Relaxed structures from a DFT study of Sb on Mo's site at the 1/2⟨111⟩ 71° mixed dislocation in Mo (Im-3m)

They can include metastable forms and reference structures, such as a clean host or a free molecule. Learned potentials proposed many of the starting structures, and made any amorphous part.

The defect in the dipole's cell (Mo608Sb), relaxed in PBEsol with the first 411 atoms held:
609
Lattice="37.2058 0 -0.4518 1.2365 31.0146 0.4354 0 0 8.1315" pbc="T T T"
Mo 25.064 1.937 -0.149
Mo 32.927 1.933 -0.083
Mo 28.993 4.07 -0.117
Mo 36.82 4.25 -0.085
Mo 21.181 4.267 -0.144
Mo 25.13 6.333 -0.12
Mo 32.86 6.316 -0.112
Mo 17.371 6.608 -0.111
Mo 28.992 8.49 -0.117
Mo 36.648 8.634 -0.127
Mo 21.357 8.67 -0.1
Mo 13.905 9.036 0.001
Mo 17.725 11.089 -0.047
Mo 14.124 13.567 0.037
Mo 17.855 15.637 0.018
Mo 10.41 11.468 0.111
Mo 10.399 15.875 0.106
Mo 6.924 9.01 0.228
Mo 6.688 13.537 0.182
Mo 22.271 30.952 0.219
Mo 3.434 6.584 0.337
Mo 3.089 11.046 0.273
Mo 30.23 30.675 0.32
Mo 3.693 2.279 0.429
Mo 7.634 4.643 0.438
Mo 38.205 30.953 0.424
Mo 7.77 0.3 0.521
Mo 15.705 0.194 0.643
Mo 11.747 2.535 0.604
Mo 19.779 2.158 0.719
Mo 15.888 4.507 0.737
Mo 11.963 6.821 0.708
Mo 27.685 1.873 0.775
Mo 35.569 2.031 0.842
Mo 31.592 4.093 0.797
Mo 23.794 4.17 0.767
Mo 27.705 6.286 0.785
Mo 35.445 6.386 0.794
Mo 19.969 6.503 0.786
Mo 31.546 8.502 0.784
Mo 23.896 8.584 0.795
Mo 16.336 8.886 0.841
Mo 20.198 10.967 0.831
Mo 16.582 13.432 0.902
Mo 5.072 28.987 0.946
Mo 9.275 9.206 1.041
Mo 12.848 11.391 0.952
Mo 9.16 13.642 1.036
Mo 12.898 15.846 0.98
Mo 16.654 17.957 0.961
Mo 9.136 18.08 1.014
Mo 5.331 20.204 1.024
Mo 12.914 20.298 0.997
Mo 16.745 22.435 0.993
Mo 9.094 22.517 1.004
Mo 5.196 24.632 0.994
Mo 12.935 24.733 1.003
Mo 16.847 26.849 1.021
Mo 9.049 26.926 0.991
Mo 12.955 29.146 1.013
Mo 5.542 11.198 1.137
Mo 5.418 15.718 1.07
Mo 20.862 28.861 1.069
Mo 24.936 30.825 1.146
Mo 6.079 6.699 1.244
Mo 1.978 8.735 1.219
Mo 2.253 4.361 1.279
Mo 32.871 30.719 1.268
Mo 2.436 0.066 1.365
Mo 6.379 2.417 1.367
Mo 36.948 28.74 1.36
Mo 10.411 0.344 1.469
Mo 10.405 4.759 1.465
Mo 18.37 0.067 1.57
Mo 22.428 2.039 1.639
Mo 14.434 2.425 1.569
Mo 30.302 1.872 1.702
Mo 26.396 4.1 1.68
Mo 34.199 4.157 1.712
Mo 18.549 4.379 1.656
Mo 30.28 6.28 1.691
Mo 22.553 6.41 1.687
Mo 14.726 6.717 1.691
Mo 26.442 8.519 1.693
Mo 34.1 8.553 1.686
Mo 18.83 8.77 1.719
Mo 22.694 10.862 1.719
Mo 15.277 11.234 1.798
Mo 19.039 13.299 1.776
Mo 19.135 17.845 1.843
Mo 11.562 9.219 1.891
Mo 11.65 13.653 1.893
Mo 7.902 15.827 1.942
Mo 15.384 15.757 1.855
Mo 11.649 18.09 1.903
Mo 15.437 20.244 1.889
Mo 7.852 20.278 1.916
Mo 19.283 22.349 1.888
Mo 3.993 22.384 1.915
Mo 11.648 22.529 1.905
Mo 7.78 24.703 1.9
Mo 15.511 24.686 1.909
Mo 3.821 26.769 1.873
Mo 19.46 26.752 1.932
Mo 11.648 26.949 1.905
Mo 7.714 29.086 1.871
Mo 15.577 29.082 1.937
Mo 7.973 11.368 1.982
Mo 4.231 13.387 2.03
Mo 4.138 17.908 1.959
Mo 23.527 28.731 1.992
Mo 0.83 6.478 2.149
Mo 4.482 8.855 2.097
Mo 0.609 10.919 2.105
Mo 27.591 30.718 2.084
Mo 1.02 2.149 2.216
Mo 4.919 4.491 2.198
Mo 8.834 6.815 2.218
Mo 35.532 30.827 2.206
Mo 5.109 0.192 2.293
Mo 9.07 2.532 2.331
Mo 13.05 0.301 2.416
Mo 17.114 2.289 2.507
Mo 13.177 4.653 2.495
Mo 25.064 1.937 2.562
Mo 32.927 1.933 2.628
Mo 28.993 4.07 2.593
Mo 36.82 4.25 2.625
Mo 21.181 4.267 2.567
Mo 25.13 6.333 2.59
Mo 32.86 6.316 2.599
Mo 17.371 6.608 2.6
Mo 28.992 8.49 2.594
Mo 36.648 8.634 2.584
Mo 21.357 8.67 2.61
Mo 13.905 9.036 2.712
Mo 17.725 11.089 2.663
Mo 14.124 13.567 2.748
Mo 17.855 15.637 2.729
Mo 2.414 28.87 2.735
Mo 10.41 11.467 2.822
Mo 10.399 15.875 2.816
Mo 6.629 18.014 2.839
Mo 14.158 18.044 2.789
Mo 17.947 20.157 2.78
Mo 10.383 20.311 2.812
Mo 6.541 22.465 2.813
Mo 14.199 22.5 2.805
Mo 18.088 24.609 2.811
Mo 10.36 24.739 2.807
Mo 6.441 26.862 2.786
Mo 14.244 26.919 2.819
Mo 10.339 29.147 2.796
Mo 6.924 9.01 2.939
Mo 6.688 13.537 2.893
Mo 18.212 28.98 2.86
Mo 22.271 30.952 2.93
Mo 3.434 6.584 3.047
Mo 3.089 11.046 2.983
Mo 30.23 30.675 3.031
Mo 3.693 2.279 3.139
Mo 7.634 4.643 3.148
Mo 38.205 30.953 3.135
Mo 7.77 0.3 3.232
Mo 11.747 2.535 3.315
Mo 15.705 0.194 3.353
Mo 19.779 2.158 3.43
Mo 15.888 4.507 3.448
Mo 11.963 6.821 3.419
Mo 27.685 1.873 3.485
Mo 31.592 4.093 3.508
Mo 23.794 4.17 3.477
Mo 27.705 6.286 3.495
Mo 35.445 6.386 3.505
Mo 19.969 6.503 3.497
Mo 31.546 8.502 3.495
Mo 23.896 8.584 3.505
Mo 20.198 10.967 3.542
Mo 35.569 2.031 3.553
Mo 16.336 8.886 3.552
Mo 16.582 13.432 3.612
Mo 12.848 11.391 3.662
Mo 9.16 13.642 3.746
Mo 12.898 15.846 3.691
Mo 16.654 17.957 3.672
Mo 9.136 18.08 3.725
Mo 5.331 20.204 3.735
Mo 12.914 20.298 3.707
Mo 16.745 22.435 3.704
Mo 9.094 22.517 3.714
Mo 5.196 24.632 3.704
Mo 12.935 24.733 3.714
Mo 16.847 26.849 3.732
Mo 9.049 26.926 3.701
Mo 5.072 28.987 3.657
Mo 12.955 29.146 3.724
Mo 9.274 9.205 3.752
Mo 5.542 11.198 3.848
Mo 5.418 15.718 3.78
Mo 20.862 28.861 3.78
Mo 1.978 8.735 3.929
Mo 24.936 30.825 3.857
Mo 2.253 4.361 3.99
Mo 6.079 6.699 3.954
Mo 32.871 30.719 3.978
Mo 2.436 0.066 4.075
Mo 6.379 2.417 4.078
Mo 36.948 28.74 4.071
Mo 10.411 0.344 4.179
Mo 10.405 4.759 4.176
Mo 18.37 0.067 4.28
Mo 22.428 2.039 4.349
Mo 14.434 2.425 4.279
Mo 30.302 1.872 4.413
Mo 26.396 4.1 4.39
Mo 34.199 4.157 4.423
Mo 18.549 4.379 4.367
Mo 30.28 6.28 4.402
Mo 22.553 6.41 4.398
Mo 14.726 6.717 4.402
Mo 26.442 8.519 4.404
Mo 34.1 8.553 4.396
Mo 18.83 8.77 4.429
Mo 22.694 10.862 4.429
Mo 15.277 11.234 4.509
Mo 19.039 13.299 4.487
Mo 11.562 9.219 4.602
Mo 11.65 13.653 4.603
Mo 15.384 15.757 4.565
Mo 19.135 17.845 4.553
Mo 11.649 18.09 4.613
Mo 15.437 20.244 4.6
Mo 7.852 20.278 4.627
Mo 19.283 22.349 4.599
Mo 3.993 22.384 4.626
Mo 11.648 22.529 4.616
Mo 7.78 24.703 4.61
Mo 15.511 24.686 4.619
Mo 3.821 26.769 4.584
Mo 19.46 26.752 4.642
Mo 11.648 26.949 4.616
Mo 7.714 29.086 4.581
Mo 15.577 29.082 4.647
Mo 7.973 11.368 4.693
Mo 4.231 13.387 4.741
Mo 7.902 15.827 4.653
Mo 4.138 17.908 4.669
Mo 23.527 28.731 4.703
Mo 4.482 8.855 4.808
Mo 0.609 10.919 4.816
Mo 27.591 30.718 4.794
Mo 1.02 2.149 4.926
Mo 4.919 4.491 4.909
Mo 0.83 6.478 4.86
Mo 8.834 6.815 4.928
Mo 35.532 30.827 4.917
Mo 5.109 0.192 5.004
Mo 9.07 2.532 5.041
Mo 13.05 0.301 5.126
Mo 17.114 2.289 5.218
Mo 13.177 4.653 5.205
Mo 25.064 1.937 5.272
Mo 32.927 1.933 5.338
Mo 28.993 4.07 5.304
Mo 36.82 4.25 5.336
Mo 21.181 4.267 5.277
Mo 25.13 6.333 5.301
Mo 32.86 6.316 5.309
Mo 17.371 6.608 5.31
Mo 28.992 8.49 5.304
Mo 36.648 8.634 5.294
Mo 21.357 8.67 5.321
Mo 13.905 9.036 5.422
Mo 17.725 11.089 5.374
Mo 17.855 15.637 5.439
Mo 2.414 28.87 5.445
Mo 10.41 11.467 5.532
Mo 14.124 13.567 5.459
Mo 10.399 15.875 5.527
Mo 14.158 18.044 5.5
Mo 17.947 20.157 5.49
Mo 10.383 20.311 5.522
Mo 6.541 22.465 5.524
Mo 14.199 22.5 5.516
Mo 18.088 24.609 5.522
Mo 10.36 24.739 5.518
Mo 6.441 26.862 5.497
Mo 14.244 26.919 5.529
Mo 10.339 29.147 5.507
Mo 6.924 9.01 5.649
Mo 6.688 13.537 5.603
Mo 6.629 18.014 5.55
Mo 18.212 28.98 5.57
Mo 22.271 30.952 5.64
Mo 3.089 11.046 5.694
Mo 30.23 30.675 5.741
Mo 3.693 2.279 5.85
Mo 3.434 6.584 5.758
Mo 38.205 30.953 5.845
Mo 7.77 0.3 5.942
Mo 7.634 4.642 5.859
Mo 11.747 2.535 6.025
Mo 15.705 0.194 6.064
Mo 19.779 2.158 6.14
Mo 11.963 6.821 6.129
Mo 27.685 1.873 6.196
Mo 31.592 4.093 6.218
Mo 23.794 4.17 6.188
Mo 15.888 4.507 6.158
Mo 27.705 6.286 6.206
Mo 35.445 6.386 6.215
Mo 19.969 6.503 6.207
Mo 31.546 8.502 6.205
Mo 23.896 8.584 6.216
Mo 35.569 2.031 6.263
Mo 16.336 8.886 6.262
Mo 20.198 10.967 6.252
Mo 16.582 13.432 6.323
Mo 12.848 11.39 6.373
Mo 12.898 15.846 6.401
Mo 16.654 17.957 6.382
Mo 9.136 18.08 6.435
Mo 5.331 20.204 6.445
Mo 12.914 20.298 6.418
Mo 16.745 22.435 6.415
Mo 9.094 22.517 6.425
Mo 5.196 24.632 6.415
Mo 12.935 24.733 6.424
Mo 16.847 26.849 6.442
Mo 9.049 26.926 6.412
Mo 5.072 28.987 6.367
Mo 12.955 29.146 6.434
Mo 9.274 9.206 6.463
Mo 9.16 13.642 6.457
Mo 5.418 15.718 6.491
Mo 20.862 28.861 6.49
Mo 1.978 8.735 6.64
Mo 5.542 11.198 6.558
Mo 24.936 30.826 6.567
Mo 2.253 4.361 6.7
Mo 6.079 6.699 6.665
Mo 32.871 30.719 6.689
Mo 2.436 0.066 6.786
Mo 6.379 2.417 6.789
Mo 36.948 28.74 6.781
Mo 10.411 0.344 6.89
Mo 10.405 4.758 6.887
Mo 18.37 0.067 6.991
Mo 14.434 2.425 6.99
Mo 30.302 1.872 7.124
Mo 22.428 2.039 7.06
Mo 26.396 4.1 7.101
Mo 34.199 4.157 7.134
Mo 18.549 4.379 7.078
Mo 30.28 6.28 7.113
Mo 22.553 6.41 7.109
Mo 14.726 6.717 7.113
Mo 26.442 8.519 7.115
Mo 34.1 8.553 7.107
Mo 18.83 8.77 7.14
Mo 22.694 10.862 7.14
Mo 15.277 11.234 7.22
Mo 19.039 13.299 7.198
Mo 11.562 9.219 7.313
Mo 11.65 13.653 7.314
Mo 15.384 15.757 7.276
Mo 19.135 17.845 7.264
Mo 11.649 18.09 7.324
Mo 15.437 20.244 7.311
Mo 7.852 20.278 7.338
Mo 19.283 22.349 7.31
Mo 3.993 22.384 7.337
Mo 11.648 22.529 7.327
Mo 7.78 24.703 7.321
Mo 15.511 24.686 7.33
Mo 3.821 26.769 7.295
Mo 11.648 26.949 7.327
Mo 7.714 29.086 7.292
Mo 7.973 11.368 7.404
Mo 7.902 15.827 7.364
Mo 4.138 17.908 7.38
Mo 19.46 26.752 7.353
Mo 23.527 28.731 7.413
Mo 15.577 29.082 7.358
Mo 4.482 8.855 7.519
Mo 0.609 10.919 7.527
Mo 4.231 13.387 7.452
Mo 27.591 30.718 7.504
Mo 1.02 2.149 7.637
Mo 4.919 4.491 7.62
Mo 0.83 6.478 7.571
Mo 8.834 6.815 7.639
Mo 35.532 30.827 7.627
Mo 5.109 0.192 7.715
Mo 13.05 0.301 7.837
Mo 9.07 2.532 7.752
Mo 17.114 2.289 7.929
Mo 13.177 4.653 7.916
Mo 14.158 18.044 8.211
Mo 17.947 20.157 8.201
Mo 10.383 20.311 8.233
Mo 6.541 22.465 8.235
Mo 14.199 22.5 8.227
Mo 18.088 24.609 8.233
Mo 10.36 24.739 8.229
Mo 6.441 26.862 8.208
Mo 14.244 26.919 8.24
Mo 2.414 28.87 8.156
Mo 10.339 29.147 8.218
Mo 6.629 18.014 8.261
Mo 18.212 28.98 8.281
Mo 36.504 13.109 -0.17
Mo 32.742 15.183 -0.151
Mo 32.789 10.739 -0.128
Mo 25.202 10.772 -0.101
Mo 28.99 12.925 -0.113
Mo 21.506 13.174 -0.054
Mo 25.256 15.26 -0.066
Mo 28.968 17.31 -0.082
Mo 21.601 17.719 0.011
Mo 25.358 19.787 -0.009
Mo 21.809 22.249 0.069
Mo 25.91 24.305 0.094
Mo 22.091 26.641 0.132
Mo 2.951 15.58 0.201
Mo 26.205 28.597 0.218
Mo 30.237 26.261 0.324
Mo 34.262 28.603 0.422
Mo 34.566 24.324 0.547
Mo 35.224 15.298 0.719
Mo 35.124 19.821 0.664
Mo 31.361 21.81 0.743
Mo 27.726 10.718 0.792
Mo 35.31 10.814 0.764
Mo 31.505 12.934 0.774
Mo 23.986 13.06 0.827
Mo 27.738 15.163 0.811
Mo 31.484 17.377 0.755
Mo 27.801 19.632 0.829
Mo 20.319 15.508 0.894
Mo 24.057 17.586 0.886
Mo 24.301 22.134 0.947
Mo 20.442 20.052 0.957
Mo 1.462 22.284 1.023
Mo 20.67 24.516 1.002
Mo 24.75 26.515 1.05
Mo 1.185 26.658 0.961
Mo 1.668 17.774 1.083
Mo 28.654 24.216 1.085
Mo 1.772 13.242 1.158
Mo 28.894 28.485 1.184
Mo 33.01 26.38 1.353
Mo 37.563 19.973 1.523
Mo 37.21 24.435 1.454
Mo 37.692 15.437 1.59
Mo 33.96 17.477 1.614
Mo 33.719 22.017 1.564
Mo 30.257 10.706 1.688
Mo 26.478 12.967 1.714
Mo 34.012 13.003 1.659
Mo 30.241 15.132 1.688
Mo 30.232 19.546 1.725
Mo 22.784 15.38 1.77
Mo 26.512 17.45 1.753
Mo 22.914 19.93 1.833
Mo 26.73 21.992 1.792
Mo 23.267 24.412 1.898
Mo 27.457 26.378 2.006
Mo 31.57 28.488 2.168
Mo 31.828 24.196 2.278
Mo 35.728 26.53 2.301
Mo 36.161 22.164 2.404
Mo 36.506 13.108 2.538
Mo 36.412 17.632 2.47
Mo 32.684 19.656 2.525
Mo 32.788 10.736 2.581
Mo 25.204 10.775 2.609
Mo 28.989 12.927 2.594
Mo 32.736 15.196 2.551
Mo 25.258 15.26 2.642
Mo 28.985 17.353 2.611
Mo 29.081 21.815 2.613
Mo 21.505 13.174 2.656
Mo 21.599 17.718 2.719
Mo 25.371 19.786 2.691
Mo 2.826 20.099 2.847
Mo 21.806 22.251 2.778
Mo 25.912 24.308 2.804
Mo 2.606 24.541 2.802
Mo 22.091 26.64 2.842
Mo 2.951 15.58 2.911
Mo 26.206 28.595 2.929
Mo 30.236 26.255 3.033
Mo 34.263 28.603 3.134
Mo 34.564 24.326 3.26
Mo 35.221 15.298 3.431
Mo 35.093 19.82 3.373
Mo 27.727 10.716 3.504
Mo 35.309 10.815 3.476
Mo 31.507 12.937 3.487
Mo 23.983 13.06 3.54
Mo 27.745 15.177 3.524
Mo 31.487 17.363 3.46
Mo 27.778 19.634 3.54
Mo 31.367 21.827 3.454
Mo 20.32 15.509 3.605
Mo 24.058 17.588 3.596
Mo 20.443 20.051 3.667
Mo 24.303 22.133 3.657
Mo 1.462 22.285 3.736
Mo 20.671 24.516 3.713
Mo 1.184 26.658 3.672
Mo 1.668 17.774 3.796
Mo 28.654 24.189 3.793
Mo 24.748 26.515 3.762
Mo 1.771 13.242 3.87
Mo 28.895 28.484 3.895
Mo 33.014 26.388 4.059
Mo 37.554 19.973 4.23
Mo 37.21 24.436 4.164
Mo 37.692 15.436 4.299
Mo 33.958 17.479 4.316
Mo 30.23 19.545 4.342
Mo 33.725 22.017 4.267
Mo 30.258 10.706 4.397
Mo 26.482 12.974 4.421
Mo 34.015 12.996 4.366
Mo 30.241 15.133 4.389
Mo 22.785 15.381 4.479
Mo 26.51 17.447 4.456
Mo 22.904 19.93 4.54
Mo 26.735 21.992 4.496
Mo 23.267 24.412 4.609
Mo 27.461 26.37 4.713
Mo 31.572 28.488 4.879
Mo 31.828 24.222 4.987
Mo 35.726 26.53 5.013
Mo 36.164 22.165 5.114
Mo 36.413 17.63 5.181
Mo 32.661 19.653 5.236
Mo 32.789 10.738 5.294
Mo 25.204 10.775 5.32
Mo 28.991 12.925 5.307
Mo 36.504 13.109 5.251
Mo 32.743 15.182 5.264
Mo 28.987 17.366 5.315
Mo 29.086 21.796 5.324
Mo 21.504 13.173 5.367
Mo 25.255 15.26 5.354
Mo 21.599 17.718 5.433
Mo 25.339 19.787 5.4
Mo 21.806 22.25 5.49
Mo 25.91 24.306 5.517
Mo 2.607 24.542 5.513
Mo 2.951 15.58 5.622
Mo 2.827 20.099 5.557
Mo 22.09 26.641 5.553
Mo 26.207 28.596 5.64
Mo 30.235 26.261 5.742
Mo 34.264 28.605 5.844
Mo 34.566 24.323 5.969
Mo 35.223 15.298 6.139
Mo 35.105 19.821 6.073
Mo 31.388 21.872 6.142
Mo 27.726 10.719 6.213
Mo 35.311 10.811 6.186
Mo 31.506 12.934 6.194
Mo 23.986 13.061 6.248
Mo 27.739 15.164 6.227
Mo 31.504 17.32 6.153
Mo 27.724 19.628 6.228
Mo 20.32 15.509 6.315
Mo 24.056 17.587 6.306
Mo 20.438 20.052 6.378
Mo 24.301 22.132 6.365
Mo 1.459 22.283 6.444
Mo 20.671 24.515 6.423
Mo 1.184 26.657 6.382
Mo 1.666 17.775 6.504
Mo 28.675 24.205 6.489
Mo 24.75 26.514 6.471
Mo 1.771 13.242 6.579
Mo 28.894 28.484 6.605
Mo 33.008 26.379 6.774
Mo 37.554 19.972 6.939
Mo 37.211 24.436 6.875
Mo 37.693 15.435 7.01
Mo 33.967 17.474 7.03
Mo 33.732 22.014 6.984
Mo 30.257 10.705 7.108
Mo 26.482 12.975 7.132
Mo 34.012 13.004 7.08
Mo 30.241 15.127 7.104
Sb 30.231 19.557 7.099
Mo 22.784 15.38 7.191
Mo 26.503 17.444 7.171
Mo 26.722 21.989 7.206
Mo 22.913 19.929 7.255
Mo 23.266 24.412 7.319
Mo 27.463 26.369 7.423
Mo 31.571 28.488 7.59
Mo 31.809 24.211 7.713
Mo 35.725 26.53 7.724
Mo 36.164 22.163 7.827
Mo 36.414 17.631 7.893
Mo 32.737 19.651 7.969
Mo 29.059 21.858 8.056
Mo 2.606 24.541 8.224
Mo 2.831 20.099 8.267
